Relaxed surfaces of CsRbMo3Tc3Sb3Se3 (P21/m)

Miller indices refer to the conventional cell with roughly a = 9.6 Å, b = 4.5 Å, c = 17.1 Å, beta = 91.0°. A slab's termination, or an adsorbate's site, needn't be the most stable one. Unless it was free, the lattice is the bulk crystal's, which may come from another functional.

A (013) slab (6 Cs, 18 Mo, 6 Rb, 18 Sb, 18 Se and 18 Tc atoms), relaxed in r2SCAN+rVV10 with the first 38 atoms held:
84
Lattice="9.6493 0 0 0.1892 21.6274 0 0 0 29.8233" pbc="T T F"
Mo 1.016 21.442 12.858
Sb 3.455 3.638 13.032
Sb 4.171 10.765 12.967
Se 5.436 14.453 13.033
Cs 7.193 3.781 13.146
Cs 2.456 7.408 13.164
Sb 5.479 0.423 13.343
Sb 6.194 7.551 13.278
Se 4.403 18.363 13.277
Mo 8.823 11.374 13.452
Tc 2.909 1.078 13.864
Mo 1.951 19.091 13.857
Mo 6.369 12.154 14.073
Tc 8.277 8.912 14.362
Se 9.192 19.876 14.481
Sb 0.497 2.011 14.607
Se 1.377 16.594 14.738
Rb 2.462 13.254 14.949
Rb 7.377 16.765 14.875
Tc 4.02 20.348 14.857
Tc 5.819 9.671 14.966
Se 8.462 13.425 15.085
Sb 9.153 6.38 15.216
Se 0.646 10.143 15.342
Tc 1.561 21.107 15.461
Mo 3.47 17.865 15.751
Tc 6.74 7.314 15.959
Mo 7.887 10.928 15.967
Mo 1.016 18.645 16.371
Sb 3.455 0.841 16.545
Sb 4.171 7.968 16.48
Se 5.436 11.655 16.546
Cs 7.193 0.984 16.659
Cs 2.456 4.611 16.677
Sb 6.194 4.754 16.791
Se 4.403 15.566 16.79
Sb 5.668 19.254 16.856
Mo 8.823 8.577 16.965
Sb 9.008 12.041 8.124
Tc 6.711 12.929 9.102
Cs 2.408 10.477 9.459
Sb 4.203 13.752 9.457
Sb 6.154 10.303 9.828
Se 4.353 21.24 9.786
Mo 8.702 14.07 9.965
Mo 1.815 0.289 10.461
Mo 6.436 14.857 10.582
Tc 8.27 11.694 10.829
Se 9.088 1.048 10.99
Rb 7.424 19.649 11.144
Se 1.399 19.408 11.24
Tc 3.74 1.468 11.424
Tc 5.76 12.49 11.451
Rb 2.363 16.077 11.46
Se 8.457 16.189 11.472
Sb 9.161 9.166 11.7
Se 0.632 12.914 11.817
Tc 1.452 2.167 11.997
Mo 3.513 20.659 12.18
Tc 6.743 10.083 12.474
Mo 7.893 13.76 12.458
Tc 3.096 19.936 17.349
Mo 1.946 16.259 17.365
Mo 6.325 9.36 17.643
Tc 8.197 6.225 17.826
Se 9.207 17.105 18.006
Sb 0.678 20.853 18.123
Tc 5.909 6.923 18.399
Se 1.382 13.83 18.351
Rb 7.476 13.942 18.363
Tc 4.079 17.529 18.372
Se 8.44 10.611 18.584
Rb 2.414 10.37 18.68
Se 0.561 7.343 18.833
Tc 1.569 18.325 18.994
Mo 3.403 15.162 19.241
Mo 7.834 8.103 19.362
Mo 1.137 15.949 19.858
Se 5.485 8.779 20.038
Sb 3.685 19.716 19.996
Sb 5.636 16.267 20.366
Cs 7.43 19.542 20.365
Tc 3.127 17.09 20.721
Sb 0.83 17.978 21.699

A (100) slab (4 Cs, 12 Mo, 4 Rb, 12 Sb, 12 Se and 12 Tc atoms), relaxed in r2SCAN+rVV10:
56
Lattice="4.4906 0 0 0 16.9203 0 0 0 36.8597" pbc="T T F"
Se 1.123 4.998 8.323
Sb 3.368 1.967 9.219
Mo 3.368 4.72 9.731
Tc 1.123 3.319 10.224
Se 3.368 7.316 10.233
Mo 1.123 5.877 10.737
Cs 3.368 15.558 11.107
Rb 1.123 9.589 11.486
Tc 3.368 3.008 11.742
Sb 1.123 1.49 12.242
Mo 3.368 5.594 12.238
Tc 1.123 4.177 12.728
Sb 1.123 12.933 12.83
Se 1.123 6.687 13.25
Se 3.368 9.972 14.143
Sb 3.368 3.748 14.356
Tc 3.368 12.529 14.493
Sb 3.368 15.242 14.864
Mo 1.123 11.153 15.054
Tc 1.123 13.758 15.417
Cs 1.123 1.302 16.029
Rb 3.368 6.976 16.096
Mo 3.368 10.928 16.574
Tc 3.368 13.506 16.954
Se 1.123 9.521 17.139
Mo 1.123 12.144 17.503
Se 1.123 4.776 17.879
Sb 1.123 14.932 17.852
Sb 3.368 1.773 19.008
Se 3.368 11.929 18.981
Mo 3.368 4.561 19.357
Se 3.368 7.183 19.721
Tc 1.123 3.199 19.906
Mo 1.123 5.776 20.285
Rb 1.123 9.728 20.764
Cs 3.368 15.403 20.83
Tc 3.368 2.946 21.443
Mo 3.368 5.552 21.806
Sb 1.123 1.463 21.996
Tc 1.123 4.175 22.367
Sb 1.123 12.956 22.503
Se 1.123 6.733 22.716
Se 3.368 10.018 23.61
Sb 3.368 3.772 24.029
Tc 3.368 12.527 24.131
Mo 1.123 11.111 24.622
Sb 3.368 15.214 24.617
Tc 1.123 13.696 25.117
Rb 3.368 7.116 25.373
Cs 1.123 1.146 25.753
Mo 3.368 10.827 26.123
Se 1.123 9.389 26.627
Tc 3.368 13.386 26.636
Mo 1.123 11.985 27.128
Sb 1.123 14.737 27.641
Se 3.368 11.706 28.537

A (211) slab (8 Cs, 24 Mo, 8 Rb, 24 Sb, 24 Se and 24 Tc atoms), relaxed in r2SCAN+rVV10:
112
Lattice="13.1822 0 0 3.198 17.2114 0 0 0 32.0195" pbc="T T F"
Se 10.984 11.352 8.231
Mo 10.666 13.873 8.611
Sb 10.442 16.602 8.734
Se 8.099 13.509 9.126
Sb 1.39 2.903 9.89
Mo 12.378 12.661 9.922
Rb 10.71 8.504 9.995
Tc 12.114 15.071 10.187
Cs 8.965 2.351 10.356
Tc 1.115 5.502 10.376
Se 14.11 8.011 10.52
Mo 9.881 12.208 10.502
Sb 11.526 5.064 10.681
Tc 9.557 14.843 10.709
Cs 3.732 16.581 11.267
Se 7.995 10.565 11.539
Sb 14.136 13.971 11.566
Mo 7.652 13.189 11.703
Tc 2.742 4.253 11.753
Sb 7.335 16.007 11.9
Mo 2.531 6.687 11.988
Se 11.691 11.061 12.015
Tc 13.402 3.835 12.169
Tc 11.431 13.586 12.201
Rb 2.225 10.702 12.329
Se 5.066 12.867 12.291
Mo 13.139 6.512 12.454
Sb 11.09 16.266 12.487
Sb 11.487 2.105 13.161
Mo 9.472 11.984 13.194
Se 4.306 5.459 13.347
Tc 11.141 4.819 13.43
Rb 7.235 7.706 13.447
Tc 9.131 14.607 13.393
Sb 1.892 2.356 13.65
Se 10.866 7.374 13.624
Cs 5.614 1.861 13.703
Mo 6.862 11.646 13.716
Sb 8.433 4.269 13.808
Tc 6.526 14.224 13.886
Mo 1.75 5.166 13.962
Se 1.446 7.772 14.224
Se 4.901 10.027 14.687
Cs 13.913 15.941 14.841
Tc 12.923 3.555 14.935
Mo 4.585 12.659 14.923
Sb 11.043 13.529 14.988
Mo 12.645 6.155 15.125
Sb 4.348 15.475 15.119
Se 8.629 10.478 15.264
Tc 10.312 3.178 15.408
Se 15.162 12.345 15.442
Tc 8.328 13.026 15.403
Rb 12.28 10.106 15.465
Mo 10.013 5.799 15.605
Sb 7.992 15.751 15.604
Sb 8.388 1.461 16.416
Mo 6.367 11.413 16.415
Tc 8.053 4.185 16.617
Se 1.218 4.866 16.577
Rb 4.1 7.106 16.554
Tc 6.068 14.034 16.612
Se 7.751 6.734 16.755
Sb 12.033 1.737 16.9
Mo 3.735 11.056 16.894
Sb 5.337 3.683 17.032
Mo 11.795 4.552 17.096
Tc 3.457 13.656 17.085
Cs 2.467 1.27 17.179
Se 11.479 7.184 17.332
Se 14.934 9.44 17.796
Tc 9.854 2.987 18.133
Mo 14.63 12.045 18.057
Sb 7.947 12.942 18.211
Mo 9.518 5.565 18.304
Cs 10.766 15.351 18.317
Se 5.514 9.838 18.396
Sb 14.488 14.855 18.37
Tc 7.249 2.605 18.626
Rb 9.145 9.506 18.572
Tc 5.24 12.392 18.589
Se 12.074 11.752 18.673
Mo 6.908 5.228 18.826
Sb 4.893 15.107 18.859
Sb 5.29 0.945 19.532
Mo 3.241 10.7 19.565
Se 11.314 4.345 19.728
Rb 14.155 6.509 19.69
Tc 4.949 3.626 19.819
Tc 2.978 13.376 19.851
Se 4.689 6.151 20.004
Mo 13.849 10.525 20.032
Sb 9.045 1.205 20.119
Mo 8.729 4.022 20.317
Tc 13.638 12.958 20.267
Sb 2.244 3.241 20.454
Se 8.385 6.646 20.48
Cs 12.648 0.63 20.752
Tc 6.823 2.368 21.31
Sb 4.854 12.148 21.338
Mo 6.499 5.003 21.517
Se 2.27 9.201 21.499
Tc 15.266 11.709 21.643
Cs 7.415 14.861 21.664
Tc 4.266 2.141 21.832
Rb 5.67 8.707 22.024
Mo 4.002 4.55 22.098
Sb 14.991 14.308 22.13
Se 8.281 3.703 22.893
Sb 5.938 0.609 23.285
Mo 5.714 3.339 23.409
Se 5.396 5.86 23.788
